Relaxed structures from a DFT study of Pt on Si's site in SiO2 (P3221)

They can include metastable forms and reference structures, such as a clean host or a free molecule. Learned potentials proposed many of the starting structures, and made any amorphous part.

A periodic cell (O96PtSi47, charge +1, net moment 1 μB), relaxed in r2SCAN:
144
Lattice="-12.2978 4.2601 0 -2.4596 -12.7802 0 7.3787 4.2601 10.8319" pbc="T T T"
Pt -13.557 -6.426 0.008
Si -3.588 -6.284 0.014
Si -11.005 -2.017 0.009
Si -1.162 -2.005 0.003
Si -8.557 2.292 0.019
O -4.532 -10.358 0.634
O -9.544 -1.763 0.641
O -11.993 2.497 0.633
O -7.088 2.559 0.626
O -7.163 -6.009 0.733
O -2.164 -5.975 0.7
O -4.624 -1.756 0.662
O -12.159 -5.593 1.001
O -4.656 -6.76 1.125
O -9.713 -6.706 1.056
O -4.599 1.817 1.142
O -11.999 -2.516 1.181
O -7.08 -2.52 1.151
O -2.163 -2.475 1.18
O -9.536 1.784 1.197
O -2.115 -11.2 1.562
Si -6.091 -6.531 1.821
Si -1.155 -6.533 1.831
Si -8.53 -2.257 1.798
Si -3.633 -2.286 1.822
Si -11.013 1.988 1.817
Si -6.073 2.029 1.776
Si -3.715 -10.823 1.94
Si -11.041 -6.443 1.913
O -6.583 -7.937 2.44
O -1.717 -7.939 2.405
O -11.648 -7.848 2.396
O -4.125 -3.698 2.432
O 0.765 -3.661 2.444
O -9.057 -3.639 2.449
O -6.591 0.633 2.395
O -1.798 0.58 2.52
O -3.616 -9.648 3.021
O -1.063 -5.461 3.035
O -5.99 -5.443 3.008
O -3.616 -1.207 3.032
O -8.447 -1.135 2.961
O 1.311 -1.142 2.975
O -6.027 3.126 2.96
O -10.836 -5.436 3.141
Si -7.548 -8.513 3.601
Si -2.622 -8.508 3.617
Si -5.059 -4.28 3.62
Si -0.151 -4.272 3.631
Si -7.501 0.014 3.584
Si -10.06 4.274 3.606
Si -9.919 -4.214 3.682
Si -2.716 -0.055 3.698
O -8.488 -7.34 4.193
O -3.523 -7.329 4.228
O -5.991 -3.11 4.221
O -1.108 -3.122 4.237
O -8.428 1.158 4.243
O -10.868 -3.074 4.297
O -3.632 1.119 4.31
O 1.318 1.137 4.299
O -6.546 -0.602 4.736
O -9.06 3.667 4.711
O -1.682 -9.127 4.768
O -4.152 -4.866 4.827
O -8.953 -4.812 4.827
O 0.795 -4.838 4.813
O -1.742 -0.642 4.837
O -4.17 3.657 4.781
Si -8.515 -6.258 5.398
Si -3.6 -6.255 5.431
Si -6.052 -1.993 5.383
Si -1.16 -2.027 5.423
Si -8.52 2.303 5.378
Si -3.64 2.283 5.436
Si 1.291 2.279 5.444
Si 1.319 -6.218 5.461
O -7.037 -6.111 6.017
O 0.313 -1.769 6.02
O -2.161 2.525 6.03
O -7.06 2.621 5.996
O -2.156 -5.996 6.097
O -4.598 -1.78 6.057
O -9.534 -1.699 6.131
O 2.76 2.519 6.057
O -7.069 -2.494 6.537
O -4.587 -6.855 6.568
O 0.306 -6.754 6.598
O -2.13 -2.553 6.605
O 2.79 -2.453 6.562
O -4.621 1.822 6.632
O 0.294 1.811 6.622
O -7.07 6.03 6.552
Si -6.064 -6.657 7.173
Si -8.507 -2.287 7.226
Si -3.594 -2.288 7.215
Si 1.316 -2.248 7.193
Si -1.184 2.036 7.225
Si 3.77 1.998 7.206
Si -6.112 2.072 7.178
Si -1.147 -6.512 7.251
O -6.725 0.66 7.676
O -9.035 -3.681 7.837
O -4.118 -3.694 7.838
O 0.804 -3.633 7.846
O -1.725 0.643 7.829
O 3.248 0.606 7.825
O -4.168 4.77 7.834
O -1.687 -7.895 7.88
O -5.99 -5.542 8.35
O -1.051 -5.405 8.427
O -3.531 -1.19 8.4
O 1.353 -1.131 8.359
O -6.083 3.091 8.43
O 3.846 3.094 8.394
O -1.14 3.152 8.395
O 3.912 -5.498 8.466
Si -5.075 -4.374 8.923
Si -7.46 -0.013 8.929
Si 2.325 -8.536 9.015
Si -0.102 -4.25 9.034
Si -2.62 0.003 9.009
Si 2.323 -0.013 8.996
Si -5.106 4.226 9.04
Si -0.175 4.276 9.038
O -6.212 -3.187 9.302
O 1.403 -7.374 9.652
O -1.052 -3.13 9.702
O -3.565 1.127 9.673
O 1.416 1.133 9.673
O -6.013 5.406 9.662
O -1.096 5.45 9.673
O 3.966 -3.243 9.787
O -6.149 -0.554 9.817
O 3.281 -0.69 10.108
O -1.645 -0.595 10.148
O 0.888 -4.853 10.169
O -4.25 -4.841 10.224
O -4.169 3.623 10.205
O 0.756 3.634 10.193
O 5.729 3.654 10.19
Si 1.351 -6.255 10.813
Si -1.193 -1.982 10.827
Si 1.305 2.255 10.829

A periodic cell (O96PtSi47, net moment 2 μB), relaxed in r2SCAN:
144
Lattice="-12.2978 4.2601 0 -2.4596 -12.7802 0 7.3787 4.2601 10.8319" pbc="T T T"
Si -6.042 -10.515 0.046
Pt -13.472 -6.274 0.01
Si -6.092 -1.989 0.017
Si -8.486 -6.327 0.089
O -2.164 -6.12 0.488
O -11.755 -6.8 0.589
O -6.994 -6.048 0.638
O -9.558 -1.802 0.639
O -7.073 2.582 0.607
O -4.61 -10.291 0.745
O -4.63 -1.755 0.656
O -11.967 2.581 0.673
O -12.035 -2.552 1.122
O -2.139 -2.43 1.141
O -4.639 1.74 1.148
O -9.505 1.821 1.137
O -4.571 -6.807 1.174
O -7.092 -2.512 1.174
O -9.325 -6.86 1.368
O -2.045 -10.636 1.704
Si -1.208 -6.529 1.73
Si -6.02 -6.544 1.834
Si -8.556 -2.282 1.811
Si -3.593 -2.232 1.8
Si -10.95 2.038 1.807
Si -6.097 2.023 1.775
Si -10.837 -6.772 1.922
Si -3.654 -10.632 1.995
O -4.076 -3.629 2.441
O -11.461 0.622 2.389
O -6.677 0.649 2.387
O -6.551 -7.906 2.516
O -1.754 -7.853 2.463
O -9.094 -3.656 2.459
O -1.644 0.7 2.541
O -10.999 -5.444 2.825
O -1.145 -5.319 2.802
O -8.776 4.712 2.776
O -5.934 -5.404 2.976
O -8.481 -1.155 2.966
O -3.511 -1.118 2.969
O 1.431 -1.142 3.007
O -5.981 3.104 2.967
O -3.77 -9.502 3.145
Si -10.09 -4.316 3.545
Si -0.161 -4.251 3.503
Si -7.516 -8.545 3.646
Si -5.028 -4.227 3.602
Si -7.548 0.005 3.584
Si -2.656 -8.446 3.668
Si -2.592 0.016 3.653
Si -9.939 4.194 3.771
O -1.039 -3.065 4.149
O -11.114 -3.225 4.153
O -5.992 -3.076 4.19
O -8.482 -7.418 4.274
O -3.498 -7.251 4.325
O -8.501 1.117 4.266
O -3.571 1.11 4.317
O 1.427 1.129 4.31
O 0.701 -4.953 4.672
O -9.185 -4.941 4.731
O -6.549 -0.577 4.719
O -1.694 -9.141 4.767
O -4.11 -4.773 4.814
O -1.624 -0.594 4.791
O -4.171 3.601 4.844
O -9.158 3.548 5.022
Si 1.214 -6.344 5.299
Si -8.58 -6.274 5.407
Si -6.049 -1.969 5.367
Si -1.077 -1.998 5.36
Si 1.308 2.278 5.439
Si -3.6 -6.146 5.485
Si -8.559 2.142 5.514
Si -3.635 2.222 5.487
O -9.564 -1.927 5.801
O -7.117 -5.987 6.025
O -4.593 -1.775 6.04
O 0.383 -1.8 6.015
O -7.085 2.35 6.121
O -2.177 2.444 6.134
O 2.758 2.549 6.094
O -2.153 -5.927 6.156
O -7.098 -2.452 6.494
O -2.08 -2.524 6.499
O 0.292 -6.77 6.557
O -4.639 -6.682 6.597
O 0.309 1.77 6.603
O -7.088 6.01 6.601
O 2.767 -2.676 6.674
O -4.616 1.699 6.664
Si -8.594 -2.241 7.048
Si -3.536 -2.313 7.143
Si -6.114 -6.463 7.201
Si 1.306 -2.298 7.249
Si -1.141 -6.532 7.26
Si -6.071 1.944 7.308
Si -1.141 1.967 7.278
Si 3.761 2.029 7.251
O -3.954 -3.784 7.679
O -1.681 -7.939 7.84
O -9.041 -3.579 7.827
O 0.7 -3.637 7.898
O 3.236 0.657 7.911
O -4.144 4.931 7.861
O 3.595 -5.222 8.028
O -1.59 0.571 7.955
O -6.562 0.593 8.057
O -6.052 -5.302 8.327
O -3.442 -1.236 8.345
O 1.375 -1.13 8.365
O -1.089 3.099 8.43
O -6.024 3.155 8.375
O 3.868 3.159 8.402
O -1.028 -5.499 8.495
Si -4.976 -4.217 8.854
Si 4.485 -4.227 8.918
Si 2.36 -8.472 9.01
Si 2.274 0.026 9.043
Si -5.055 4.268 9.02
Si -0.146 4.257 9.034
Si -0.146 -4.294 9.099
O -5.746 -2.802 9.143
Si -2.569 -0.088 9.06
O 3.615 -2.992 9.496
O -1.07 5.425 9.646
O 1.44 -7.339 9.687
O -3.548 1.042 9.676
O 1.323 1.172 9.662
O -5.952 5.414 9.709
O -1.113 -3.188 9.76
O -4.174 -4.87 10.092
O -4.11 3.583 10.136
O 5.792 3.689 10.144
O 0.851 -4.851 10.244
O 0.781 3.668 10.219
O 4.9 -5.047 10.254
O -1.718 -0.711 10.292
O 3.171 -0.566 10.255
Si 3.702 -1.998 10.775
Si -3.625 2.199 10.807
Si 6.27 2.311 10.83
Si -1.147 6.569 10.782

A periodic cell (O96PtSi47, charge -1, net moment 1 μB), relaxed in r2SCAN:
144
Lattice="-12.2978 4.2601 0 -2.4596 -12.7802 0 7.3787 4.2601 10.8319" pbc="T T T"
Si -6.084 -2.009 0.007
Si -1.1 -1.929 0.032
Si -6.033 -10.507 0.059
Si -8.572 -6.359 0.098
Pt -13.444 -6.294 0.161
O -2.19 -6.083 0.508
O -9.587 -1.812 0.621
O -7.015 2.583 0.607
O -4.606 -10.246 0.739
O -7.084 -6.062 0.66
O -4.623 -1.789 0.654
O -11.967 2.618 0.709
O -12.069 -7.391 1.035
O -4.617 -6.788 1.128
O -12.061 -2.592 1.083
O -9.476 1.894 1.083
O -7.109 -2.484 1.163
O -2.127 -2.431 1.171
O -4.608 1.703 1.167
O -9.444 -6.917 1.326
Si -1.215 -6.524 1.719
O -2.076 -10.548 1.819
Si -6.053 -6.543 1.812
Si -8.58 -2.277 1.795
Si -3.589 -2.241 1.81
Si -6.066 2.011 1.787
Si -10.891 2.117 1.806
Si -3.669 -10.575 2.012
Si -10.922 -6.901 2.008
O -9.099 -3.656 2.44
O -4.08 -3.636 2.449
O -6.684 0.645 2.382
O -11.373 0.692 2.409
O -6.545 -7.915 2.5
O -1.797 -7.79 2.516
O -1.7 0.752 2.538
O -11.039 -5.431 2.729
O -1.062 -5.285 2.75
O -8.518 -1.137 2.94
O -5.953 -5.402 2.958
O -3.515 -1.121 2.973
O 1.55 -1.069 2.994
O -5.935 3.078 2.99
O -3.86 -9.448 3.169
O -8.512 4.764 3.19
Si -10.12 -4.348 3.49
Si -0.09 -4.23 3.477
Si -5.053 -4.227 3.594
Si -7.58 0.016 3.569
Si -7.47 -8.561 3.655
Si -2.71 -8.429 3.686
Si -2.592 0.017 3.652
Si -9.867 4.219 3.875
O -11.092 -3.232 4.148
O -1.002 -3.074 4.132
O -6.021 -3.07 4.167
O -8.516 1.146 4.245
O -8.392 -7.43 4.322
O 1.447 1.145 4.343
O -3.544 -7.244 4.379
O -3.584 1.063 4.371
O 0.758 -4.954 4.647
O -9.21 -4.985 4.671
O -6.605 -0.581 4.712
O -1.744 -9.136 4.778
O -4.142 -4.761 4.815
O -1.583 -0.602 4.754
O -4.099 3.589 4.831
O 2.994 -0.776 5.194
Si 1.239 -6.35 5.293
Si -6.073 -1.965 5.35
Si -1.066 -2.01 5.343
Si -8.578 -6.266 5.411
Si 1.304 2.303 5.448
Si -3.633 -6.12 5.516
Si -3.62 2.208 5.506
Si -8.595 2.096 5.554
O -9.559 -1.93 5.85
O 0.378 -1.845 6.035
O -4.603 -1.734 5.974
O -7.151 -5.907 6.081
O -7.113 2.355 6.121
O 2.748 2.612 6.108
O -2.177 -5.9 6.169
O -2.16 2.407 6.156
O -2.11 -2.53 6.444
O 0.272 -6.758 6.525
O -7.086 -2.465 6.498
O -4.671 -6.621 6.643
O 0.332 1.773 6.628
O -7.108 6.023 6.592
O 2.755 -2.813 6.688
O -4.627 1.748 6.679
Si -3.566 -2.297 7.085
Si -8.569 -2.24 7.092
Si -1.153 -6.533 7.245
Si -6.143 -6.388 7.256
Si 1.314 -2.352 7.257
Si -1.119 1.945 7.298
Si -6.094 1.962 7.312
Si 3.75 2.06 7.252
O -4.025 -3.755 7.596
O -1.689 -7.952 7.803
O -9.021 -3.6 7.837
O 0.676 -3.666 7.923
O 3.214 0.692 7.905
O -4.168 4.984 7.884
O -1.549 0.546 7.975
O -6.567 0.606 8.026
O 3.657 -5.26 8.106
O -3.446 -1.216 8.278
O 1.411 -1.158 8.344
O -6.068 -5.246 8.396
O -1.078 3.081 8.446
O -6.053 3.194 8.362
O 3.871 3.173 8.417
O -1.035 -5.533 8.506
Si -4.947 -4.161 8.872
Si 2.369 -8.461 9.028
Si 4.55 -4.238 8.996
Si -2.586 -0.097 9.04
Si 2.275 0.018 9.029
Si -0.118 4.238 9.022
Si -5.077 4.29 9.027
Si -0.18 -4.313 9.119
O -5.612 -2.758 9.279
O 3.628 -2.968 9.463
O -3.551 1.061 9.622
O 1.45 -7.312 9.681
O -1.156 -3.197 9.744
O 1.298 1.133 9.67
O -5.954 5.434 9.742
O -1.026 5.384 9.674
O -3.993 -4.883 9.948
O -4.136 3.578 10.13
O 3.18 -0.552 10.24
O 0.846 3.651 10.179
O 5.77 3.698 10.182
O 0.797 -4.853 10.286
O 5.048 -4.884 10.335
O -1.793 -0.739 10.296
Si -1.079 6.591 10.746
Si 3.698 -1.998 10.75
Si -3.651 2.184 10.781

A periodic cell (O96PtSi47, charge +1, net moment 1 μB), relaxed in HSEsol:
144
Lattice="-12.3311 4.2716 0 -2.4662 -12.8149 0 7.3987 4.2716 10.8366" pbc="T T T"
Pt -13.605 -6.459 0.012
Si -3.606 -6.322 0.014
Si -11.045 -2.036 0.007
Si -1.174 -2.021 0.005
Si -8.588 2.278 0.019
O -4.574 -10.398 0.652
O -2.217 -5.99 0.742
O -9.607 -1.772 0.67
O -4.674 -1.762 0.694
O -12.058 2.499 0.662
O -7.138 2.552 0.651
O -7.24 -6.038 0.782
O -9.798 -6.706 1.01
O -12.247 -5.628 1.007
O -4.719 -6.766 1.082
O -12.074 -2.513 1.146
O -7.137 -2.524 1.116
O -4.641 1.829 1.113
O -2.204 -2.468 1.155
O -9.594 1.789 1.172
O -2.146 -11.206 1.536
Si -6.122 -6.535 1.824
Si -1.169 -6.534 1.834
Si -3.652 -2.273 1.826
Si -8.562 -2.247 1.796
Si -11.051 2.006 1.818
Si -6.095 2.047 1.775
Si -3.735 -10.831 1.945
Si -11.093 -6.44 1.903
O -1.706 -7.931 2.431
O -11.681 -7.835 2.413
O -6.591 0.666 2.424
O -6.578 -7.93 2.475
O -4.126 -3.671 2.461
O -9.072 -3.614 2.474
O 0.776 -3.641 2.469
O -1.788 0.623 2.559
O -8.44 -1.113 2.931
O -6.018 3.161 2.929
O -3.609 -9.639 2.993
O -1.038 -5.456 3.018
O -5.979 -5.434 2.983
O -3.602 -1.179 3.01
O 1.339 -1.124 2.951
O -10.856 -5.416 3.099
Si -7.551 -8.537 3.603
Si -2.611 -8.529 3.618
Si -5.057 -4.289 3.623
Si -0.132 -4.283 3.635
Si -7.5 0.014 3.584
Si -10.067 4.282 3.604
Si -9.934 -4.225 3.678
Si -2.708 -0.05 3.705
O -8.492 -7.383 4.213
O -5.989 -3.143 4.25
O -3.501 -7.369 4.259
O -1.089 -3.155 4.262
O -10.87 -3.101 4.327
O -8.425 1.135 4.269
O -3.624 1.098 4.345
O 1.348 1.109 4.325
O -1.676 -9.191 4.739
O -6.554 -0.636 4.714
O -9.065 3.642 4.678
O -8.975 -4.859 4.798
O -4.153 -4.907 4.806
O 0.814 -4.878 4.793
O -1.741 -0.675 4.818
O -4.181 3.633 4.766
Si -8.548 -6.288 5.394
Si -3.617 -6.283 5.437
Si -6.078 -2.013 5.387
Si -1.173 -2.049 5.425
Si -8.549 2.292 5.377
Si -3.661 2.276 5.445
Si 1.287 2.267 5.442
Si 1.317 -6.246 5.466
O -7.089 -6.132 6.04
O 0.281 -1.786 6.045
O -7.111 2.61 6.026
O -2.197 -6.013 6.131
O -4.643 -1.797 6.083
O -2.198 2.529 6.054
O 2.737 2.518 6.081
O -9.594 -1.708 6.171
O -4.633 -6.865 6.545
O -7.121 -2.488 6.518
O 2.763 -2.453 6.533
O -7.121 6.055 6.524
O 0.272 -6.762 6.572
O -2.168 -2.558 6.583
O -4.663 1.835 6.621
O 0.263 1.824 6.596
Si -6.091 -6.655 7.174
Si -8.538 -2.28 7.234
Si -3.612 -2.279 7.217
Si 1.311 -2.238 7.192
Si 3.775 2.018 7.204
Si -6.138 2.087 7.19
Si -1.195 2.06 7.223
Si -1.158 -6.512 7.255
O -6.724 0.686 7.727
O 3.272 0.638 7.848
O -1.678 -7.882 7.91
O -9.047 -3.664 7.864
O -4.118 -3.667 7.875
O 0.817 -3.604 7.88
O -1.721 0.682 7.856
O -4.174 4.822 7.86
O -5.986 -5.523 8.321
O 1.377 -1.102 8.326
O -1.028 -5.394 8.406
O -3.519 -1.162 8.37
O -6.083 3.129 8.412
O 3.88 3.125 8.369
O -1.119 3.189 8.368
O 3.951 -5.5 8.46
Si -5.069 -4.384 8.928
Si 2.348 -8.561 9.017
Si -0.084 -4.26 9.041
Si -7.454 -0.024 8.95
Si -2.607 0.004 9.009
Si 2.354 -0.017 8.993
Si -5.105 4.24 9.042
Si -0.157 4.287 9.039
O -6.199 -3.209 9.345
O 1.429 -7.42 9.678
O -1.031 -3.168 9.742
O -3.548 1.1 9.707
O 1.459 1.104 9.71
O -6.005 5.397 9.697
O -1.075 5.438 9.702
O 4.021 -3.296 9.845
O -6.157 -0.615 9.82
O 0.905 -4.9 10.146
O 3.312 -0.745 10.061
O -1.63 -0.632 10.115
O -4.253 -4.89 10.209
O -4.167 3.601 10.177
O 0.77 3.605 10.164
O 5.755 3.634 10.169
Si 1.348 -6.288 10.814
Si -1.214 -2.002 10.832
Si 1.302 2.243 10.833

A periodic cell (O96PtSi47, net moment 2 μB), relaxed in HSEsol:
144
Lattice="-12.3311 4.2716 0 -2.4662 -12.8149 0 7.3987 4.2716 10.8366" pbc="T T T"
Si -6.059 -10.547 0.049
Pt -13.536 -6.34 0.04
Si -6.12 -2.021 0.017
Si -1.115 -1.965 0.004
Si -8.528 -6.362 0.087
O -2.203 -6.151 0.51
O -7.102 2.575 0.623
O -11.921 -6.969 0.722
O -7.06 -6.072 0.672
O -9.624 -1.819 0.661
O -4.677 -1.784 0.682
O -12.031 2.596 0.708
O -4.643 -10.288 0.758
O -4.623 -6.817 1.149
O -12.103 -2.573 1.079
O -7.152 -2.51 1.15
O -2.176 -2.42 1.118
O -4.663 1.759 1.135
O -9.554 1.851 1.089
O -9.413 -6.878 1.327
O -2.092 -10.619 1.691
Si -1.214 -6.536 1.722
Si -6.049 -6.545 1.836
Si -8.595 -2.272 1.811
Si -3.611 -2.223 1.802
Si -6.109 2.044 1.778
Si -10.97 2.076 1.802
Si -10.89 -6.802 1.948
Si -3.689 -10.615 2.004
O -11.456 0.674 2.418
O -6.68 0.686 2.415
O -6.56 -7.892 2.544
O -1.754 -7.834 2.494
O -9.118 -3.629 2.488
O -4.071 -3.605 2.474
O -1.665 0.763 2.56
O -11.022 -5.426 2.77
O -1.097 -5.304 2.75
O -8.488 -1.126 2.934
O -3.5 -1.09 2.939
O -5.97 3.141 2.941
O -8.716 4.765 2.902
O -5.924 -5.392 2.951
O 1.495 -1.094 2.966
O -3.781 -9.477 3.135
Si -10.117 -4.333 3.533
Si -0.125 -4.261 3.489
Si -5.026 -4.233 3.604
Si -7.556 0.01 3.582
Si -2.583 0.02 3.648
Si -7.514 -8.569 3.65
Si -2.654 -8.456 3.677
Si -9.931 4.21 3.798
O -11.137 -3.268 4.173
O -5.993 -3.102 4.209
O -1.011 -3.109 4.168
O -8.465 -7.463 4.315
O -8.503 1.102 4.288
O 1.461 1.124 4.329
O -3.478 -7.278 4.368
O -3.558 1.071 4.364
O 0.728 -5.004 4.629
O -1.7 -9.193 4.743
O -9.218 -5 4.691
O -6.569 -0.608 4.695
O -1.59 -0.628 4.732
O -4.116 -4.804 4.801
O -4.163 3.571 4.814
O -9.218 3.509 5.048
Si 1.208 -6.382 5.292
Si -1.078 -2.018 5.346
Si -8.62 -6.304 5.412
Si -6.077 -1.985 5.364
Si 1.299 2.276 5.437
Si -3.626 -6.162 5.501
Si -8.6 2.116 5.532
Si -3.653 2.208 5.495
O -9.62 -1.96 5.822
O 0.36 -1.823 6.033
O -7.191 -5.985 6.076
O -4.638 -1.776 6.051
O 2.722 2.563 6.128
O -2.206 -5.935 6.208
O -7.146 2.344 6.158
O -2.217 2.441 6.17
O 0.249 -6.77 6.523
O -7.14 -2.452 6.475
O -2.121 -2.506 6.455
O -4.702 -6.678 6.574
O -4.665 1.718 6.646
O 0.273 1.774 6.571
O -7.155 6.031 6.573
O 2.744 -2.717 6.667
Si -8.621 -2.23 7.047
Si -3.557 -2.3 7.126
Si -6.152 -6.446 7.217
Si 1.303 -2.305 7.249
Si -1.157 -6.538 7.265
Si -6.1 1.969 7.316
Si -1.151 1.978 7.28
Si 3.753 2.059 7.255
O -3.961 -3.762 7.672
O -1.671 -7.942 7.857
O 0.694 -3.62 7.926
O -9.048 -3.542 7.866
O 3.242 0.706 7.945
O -4.154 4.992 7.898
O 3.634 -5.199 7.984
O -1.583 0.594 7.974
O -6.567 0.633 8.09
O -6.043 -5.279 8.323
O -3.434 -1.219 8.314
O 1.412 -1.12 8.333
O -1.062 3.118 8.41
O -6.023 3.197 8.35
O 3.904 3.205 8.374
O -1.008 -5.506 8.488
Si -4.95 -4.221 8.855
Si 4.521 -4.249 8.914
Si 2.389 -8.49 9.017
Si 2.293 0.02 9.044
Si -5.054 4.282 9.027
Si -0.12 4.257 9.032
Si -0.137 -4.311 9.106
Si -2.562 -0.094 9.052
O -5.692 -2.82 9.213
O 3.644 -3.047 9.529
O 1.477 -7.381 9.73
O -3.534 1.018 9.691
O 1.335 1.13 9.698
O -1.034 5.406 9.674
O -1.1 -3.226 9.788
O -5.94 5.398 9.759
O -4.121 -4.913 10.041
O -4.112 3.551 10.105
O 5.825 3.664 10.118
O 4.961 -5.13 10.188
O 0.86 -4.891 10.227
O 3.191 -0.606 10.225
O 0.806 3.636 10.192
O -1.721 -0.751 10.262
Si 3.701 -2.026 10.776
Si -3.645 2.182 10.8
Si -1.133 6.574 10.772

A periodic cell (O96PtSi47, charge -1, net moment 1 μB), relaxed in HSEsol:
144
Lattice="-12.3311 4.2716 0 -2.4662 -12.8149 0 7.3987 4.2716 10.8366" pbc="T T T"
Si -6.118 -2.028 0.018
Si -1.104 -1.942 0.033
Si -6.062 -10.542 0.075
Si -8.589 -6.391 0.103
Pt -13.506 -6.339 0.134
O -2.225 -6.139 0.519
O -7.08 2.591 0.633
O -7.117 -6.089 0.684
O -9.648 -1.828 0.653
O -4.678 -1.8 0.69
O -12.034 2.631 0.75
O -4.669 -10.264 0.795
O -12.094 -7.342 1.01
O -9.545 1.89 1.046
O -4.656 -6.815 1.113
O -12.124 -2.598 1.054
O -7.167 -2.486 1.147
O -2.17 -2.413 1.136
O -4.667 1.724 1.146
O -9.479 -6.924 1.318
Si -1.224 -6.533 1.714
O -2.107 -10.56 1.766
Si -6.07 -6.551 1.819
Si -8.618 -2.271 1.804
Si -3.607 -2.225 1.812
Si -6.104 2.039 1.79
Si -10.929 2.133 1.808
Si -3.683 -10.58 2.023
Si -10.952 -6.892 1.991
O -11.4 0.724 2.433
O -6.706 0.686 2.413
O -6.558 -7.898 2.541
O -1.782 -7.784 2.541
O -9.124 -3.633 2.478
O -4.064 -3.61 2.477
O -1.69 0.794 2.577
O -11.046 -5.428 2.705
O -1.048 -5.272 2.702
O -5.929 -5.393 2.931
O -8.522 -1.117 2.923
O -3.502 -1.09 2.947
O 1.594 -1.054 2.971
O -5.943 3.121 2.965
O -3.837 -9.446 3.167
O -8.543 4.814 3.17
Si -10.14 -4.367 3.493
Si -0.08 -4.248 3.467
Si -5.036 -4.236 3.594
Si -7.586 0.013 3.577
Si -7.483 -8.585 3.664
Si -2.686 -8.449 3.695
Si -2.579 0.021 3.656
Si -9.87 4.235 3.864
O -11.131 -3.289 4.167
O -6.004 -3.1 4.185
O -0.983 -3.119 4.161
O -8.52 1.114 4.286
O -8.401 -7.483 4.367
O -3.505 -7.281 4.419
O -3.567 1.031 4.414
O 1.477 1.129 4.361
O -9.233 -5.037 4.648
O 0.762 -5.018 4.599
O -6.603 -0.616 4.684
O -1.567 -0.64 4.718
O -1.724 -9.189 4.756
O -4.132 -4.801 4.796
O -4.11 3.553 4.806
O -9.291 3.478 5.155
Si 1.221 -6.397 5.278
Si -6.091 -1.988 5.347
Si -1.074 -2.033 5.34
Si -8.618 -6.3 5.42
Si 1.3 2.291 5.448
Si -3.647 -6.144 5.527
Si -3.643 2.194 5.517
Si -8.624 2.088 5.564
O -9.619 -1.978 5.836
O -4.645 -1.754 6.009
O -7.214 -5.928 6.116
O 0.348 -1.848 6.059
O 2.718 2.606 6.145
O -2.221 -5.914 6.224
O -7.164 2.328 6.172
O -2.206 2.413 6.195
O -2.145 -2.526 6.416
O 0.235 -6.763 6.498
O -7.136 -2.475 6.462
O -4.725 -6.627 6.611
O 0.291 1.778 6.594
O -7.166 6.044 6.576
O 2.725 -2.793 6.677
O -4.672 1.753 6.667
Si -3.578 -2.298 7.091
Si -8.604 -2.216 7.062
Si -1.161 -6.538 7.256
Si -6.173 -6.387 7.259
Si 1.303 -2.331 7.265
Si -6.114 1.976 7.338
Si -1.134 1.964 7.302
Si 3.75 2.088 7.264
O -4.009 -3.753 7.618
O -1.673 -7.95 7.834
O -9.034 -3.529 7.884
O -4.167 5.035 7.918
O 3.68 -5.177 7.968
O 0.68 -3.629 7.959
O -1.549 0.578 8.002
O 3.232 0.74 7.957
O -6.551 0.649 8.114
O -3.425 -1.208 8.263
O 1.434 -1.125 8.323
O -6.045 3.238 8.34
O -6.063 -5.233 8.374
O -1.053 3.11 8.427
O 3.914 3.23 8.383
O -1.002 -5.531 8.497
Si -4.942 -4.17 8.873
Si 2.401 -8.467 9.034
Si 4.555 -4.264 8.976
Si -2.57 -0.106 9.045
Si 2.295 0.022 9.044
Si -5.065 4.301 9.033
Si -0.099 4.25 9.029
Si -0.16 -4.322 9.13
O -5.594 -2.776 9.297
O 3.641 -3.014 9.486
O 1.483 -7.358 9.737
O -3.535 1.025 9.658
O 1.318 1.112 9.711
O -0.998 5.389 9.693
O -1.138 -3.238 9.784
O -5.929 5.417 9.791
O -4.017 -4.92 9.948
O -4.127 3.543 10.097
O 5.816 3.675 10.142
O 4.96 -5.067 10.248
O 3.193 -0.592 10.228
O 0.849 3.629 10.17
O 0.819 -4.89 10.27
O -1.769 -0.774 10.272
Si -1.098 6.597 10.749
Si 3.693 -2.032 10.753
Si -3.665 2.168 10.784
